Relaxed structures: Ca2AsH

One point defect at a time was put into Ca2AsH: H vacancy; H interstitial. The perfect cell has 32 atoms. Its lattice was held, and the atoms relaxed.

Ca2AsH (Cmcm), relaxed in r2SCAN:
{"group": "Cmcm", "cell": {"a": 4.116, "b": 12.658, "c": 6.478}, "sites": [["As", "4c", 0, 0.381, 0.25], ["Ca", "4a", 0, 0, 0], ["Ca", "4c", 0, 0.2889, 0.75], ["H", "4c", 0, 0.1215, 0.25]]}

Ca2AsH (Cmcm), relaxed in PBEsol:
{"group": "Cmcm", "cell": {"a": 4.095, "b": 12.409, "c": 6.436}, "sites": [["As", "4c", 0, 0.3826, 0.25], ["Ca", "4a", 0, 0, 0], ["Ca", "4c", 0, 0.2896, 0.75], ["H", "4c", 0, 0.1239, 0.25]]}

Ca2AsH (Cmcm), relaxed in r2SCAN+D3(BJ):
{"group": "Cmcm", "cell": {"a": 4.098, "b": 12.541, "c": 6.419}, "sites": [["As", "4c", 0, 0.3811, 0.75], ["Ca", "4a", 0, 0, 0], ["Ca", "4c", 0, 0.2897, 0.25], ["H", "4c", 0, 0.1223, 0.75]]}

A neutral H vacancy in Ca2AsH (Cmcm), 32-atom cell, spin-polarized, relaxed in r2SCAN:
31
Lattice="-6.1741 -6.329 0 -2.058 6.329 -6.478 2.058 -6.329 -6.478" pbc="T T T"
H -6.172 -4.785 -11.328
Ca -4.115 -3.635 -11.288
As -2.054 -1.499 -11.342
Ca -6.172 -6.329 -9.716
Ca -2.059 -6.331 -9.714
Ca -4.105 -9.012 -8.097
H -2.061 -7.867 -8.097
As -4.116 -4.779 -8.097
As 0.008 -4.832 -8.097
Ca -6.231 -2.696 -8.097
Ca -2.005 -2.688 -8.097
H 0.022 -1.535 -8.097
As -2.072 1.489 -8.097
Ca -6.172 -6.329 -6.479
Ca -2.059 -6.331 -6.481
Ca -8.223 0.004 -6.475
Ca -4.126 0 -6.468
As -4.121 -7.834 -4.873
H -6.172 -4.785 -4.867
H -2.06 -4.79 -4.865
Ca -0.001 -3.658 -4.863
Ca -4.115 -3.635 -4.907
As -2.054 -1.499 -4.853
H -4.118 1.539 -4.852
Ca -2.059 2.671 -4.854
As -6.179 -1.505 -4.844
Ca -6.165 -6.325 -3.242
Ca -2.068 -6.33 -3.249
As -4.111 -4.832 -1.619
Ca -2.066 -2.677 -1.619
H -0.015 -1.537 -1.619

A neutral H vacancy in Ca2AsH (Cmcm), 32-atom cell, spin-polarized, relaxed in PBEsol:
31
Lattice="-6.143 -6.2047 0 -2.0477 6.2047 -6.4364 2.0477 -6.2047 -6.4364" pbc="T T T"
H -6.14 -4.662 -11.254
As -2.043 -1.451 -11.267
Ca -4.094 -3.574 -11.21
Ca -6.137 -6.205 -9.653
Ca -2.052 -6.21 -9.651
Ca -4.084 -8.83 -8.046
H -2.05 -7.744 -8.046
As 0.006 -4.759 -8.046
As -4.094 -4.692 -8.046
Ca -6.206 -2.635 -8.046
Ca -1.989 -2.626 -8.046
H 0.026 -1.533 -8.046
As -2.063 1.435 -8.046
Ca -6.137 -6.205 -6.438
Ca -2.052 -6.21 -6.44
Ca -8.183 0.004 -6.433
Ca -4.106 0 -6.423
Ca -4.094 -3.574 -4.881
As -4.1 -7.664 -4.84
H -6.14 -4.662 -4.837
H -2.051 -4.67 -4.835
Ca -0.002 -3.598 -4.832
As -6.148 -1.459 -4.815
As -2.043 -1.451 -4.824
H -4.098 1.535 -4.819
Ca -2.05 2.607 -4.822
Ca -6.135 -6.201 -3.222
Ca -2.058 -6.205 -3.232
As -4.087 -4.761 -1.609
Ca -2.056 -2.615 -1.609
H -0.019 -1.534 -1.609

A neutral H vacancy in Ca2AsH (Cmcm), 32-atom cell, spin-polarized, relaxed in r2SCAN+D3(BJ):
31
Lattice="-6.1471 -6.2705 0 -2.049 6.2705 -6.4186 2.049 -6.2705 -6.4186" pbc="T T T"
H -6.145 -4.732 -11.225
Ca -4.097 -3.616 -11.191
As -2.046 -1.486 -11.238
Ca -6.144 -6.269 -9.627
Ca -2.051 -6.272 -9.626
Ca -4.088 -8.918 -8.023
H -2.052 -7.803 -8.023
As 0.006 -4.787 -8.023
As -4.097 -4.732 -8.023
Ca -6.2 -2.657 -8.023
Ca -1.999 -2.648 -8.023
H 0.023 -1.529 -8.023
As -2.062 1.475 -8.023
Ca -6.144 -6.269 -6.42
Ca -2.051 -6.272 -6.421
Ca -8.189 0.003 -6.416
Ca -4.107 -0.005 -6.411
Ca -4.097 -3.616 -4.855
As -4.102 -7.762 -4.827
H -6.145 -4.732 -4.821
H -2.051 -4.738 -4.817
Ca -0.002 -3.636 -4.817
As -6.151 -1.492 -4.801
As -2.046 -1.486 -4.809
H -4.1 1.532 -4.811
Ca -2.051 2.634 -4.811
Ca -6.14 -6.267 -3.212
Ca -2.058 -6.276 -3.217
As -4.093 -4.788 -1.605
Ca -2.057 -2.641 -1.605
H -0.015 -1.532 -1.605

A neutral H interstitial in Ca2AsH (Cmcm), 32-atom cell, relaxed in r2SCAN:
33
Lattice="-6.1741 -6.329 0 -2.058 6.329 -6.478 2.058 -6.329 -6.478" pbc="T T T"
H -6.049 -4.803 -11.305
Ca -3.943 -3.712 -11.305
As -2.021 -1.373 -11.305
H -2.039 -4.24 -10.177
Ca -6.101 -6.344 -9.685
Ca -4.121 -0.032 -9.713
Ca -2.021 -6.365 -9.607
Ca -2.043 -2.831 -8.311
As -2.005 1.444 -8.188
Ca -6.165 -2.713 -8.1
H -4.096 -1.604 -8.13
H 0.002 -1.609 -8.109
Ca -4.107 -9.042 -8.032
H -2.038 -7.933 -8.001
As -4.15 -4.905 -7.933
As 0.053 -4.885 -7.943
Ca -4.079 -0.036 -6.525
Ca -2.063 -6.361 -6.418
Ca -0.058 -0.08 -6.446
Ca -8.159 -0.015 -6.446
H -4.097 2.089 -5.955
As -4.116 -7.907 -4.827
H -6.259 -4.837 -4.827
H -2.077 -4.809 -4.827
Ca 0.011 -3.768 -4.827
Ca -4.135 -3.742 -4.827
As -6.124 -1.504 -4.827
As -2.1 -1.513 -4.827
Ca -2.183 2.623 -4.827
Ca -0.058 -0.08 -3.207
As -4.15 -4.905 -1.72
H 0.002 -1.609 -1.545
Ca -2.043 -2.831 -1.342

A neutral H interstitial in Ca2AsH (Cmcm), 32-atom cell, relaxed in PBEsol:
33
Lattice="-6.143 -6.2047 0 -2.0477 6.2047 -6.4364 2.0477 -6.2047 -6.4364" pbc="T T T"
H -6.029 -4.671 -11.232
Ca -3.929 -3.636 -11.232
As -2.011 -1.328 -11.232
H -2.027 -4.124 -10.106
Ca -6.066 -6.218 -9.625
Ca -2.014 -6.247 -9.553
Ca -4.101 -0.028 -9.647
Ca -2.033 -2.755 -8.249
H -4.075 -1.606 -8.079
H 0.002 -1.607 -8.061
As -2 1.394 -8.124
Ca -4.086 -8.863 -7.986
Ca -6.134 -2.658 -8.042
H -2.028 -7.81 -7.95
As -4.123 -4.83 -7.896
As 0.047 -4.811 -7.904
Ca -4.061 -0.043 -6.475
Ca -2.053 -6.233 -6.381
Ca -0.059 -0.083 -6.405
Ca -8.114 -0.013 -6.403
H -4.075 2.081 -5.922
As -4.095 -7.729 -4.796
H -6.222 -4.718 -4.796
H -2.063 -4.689 -4.796
Ca -4.116 -3.681 -4.796
Ca 0.01 -3.697 -4.796
As -6.094 -1.469 -4.796
As -2.088 -1.484 -4.796
Ca -2.165 2.569 -4.796
Ca -0.059 -0.083 -3.187
As -4.123 -4.83 -1.696
H 0.002 -1.607 -1.531
Ca -2.033 -2.755 -1.343

A neutral H interstitial in Ca2AsH (Cmcm), 32-atom cell, relaxed in r2SCAN+D3(BJ):
33
Lattice="-6.1471 -6.2705 0 -2.049 6.2705 -6.4186 2.049 -6.2705 -6.4186" pbc="T T T"
H -6.024 -4.747 -11.201
Ca -3.93 -3.682 -11.201
As -2.013 -1.357 -11.201
H -2.03 -4.192 -10.082
Ca -6.072 -6.285 -9.597
Ca -4.104 -0.032 -9.623
Ca -2.013 -6.306 -9.523
Ca -2.035 -2.789 -8.225
H -4.077 -1.599 -8.053
As -1.997 1.429 -8.108
Ca -4.088 -8.951 -7.962
Ca -6.137 -2.68 -8.022
H 0.001 -1.603 -8.036
H -2.028 -7.869 -7.931
As -4.13 -4.861 -7.864
As 0.052 -4.842 -7.876
Ca -4.062 -0.036 -6.461
Ca -2.054 -6.302 -6.361
Ca -0.059 -0.082 -6.387
Ca -8.121 -0.014 -6.387
H -4.079 2.078 -5.902
As -4.099 -7.833 -4.783
H -6.231 -4.785 -4.783
H -2.067 -4.757 -4.783
Ca -4.118 -3.718 -4.783
Ca 0.011 -3.742 -4.783
As -6.096 -1.495 -4.783
As -2.09 -1.509 -4.783
Ca -2.169 2.594 -4.783
Ca -0.059 -0.082 -3.179
As -4.13 -4.861 -1.701
H 0.001 -1.603 -1.53
Ca -2.035 -2.789 -1.34
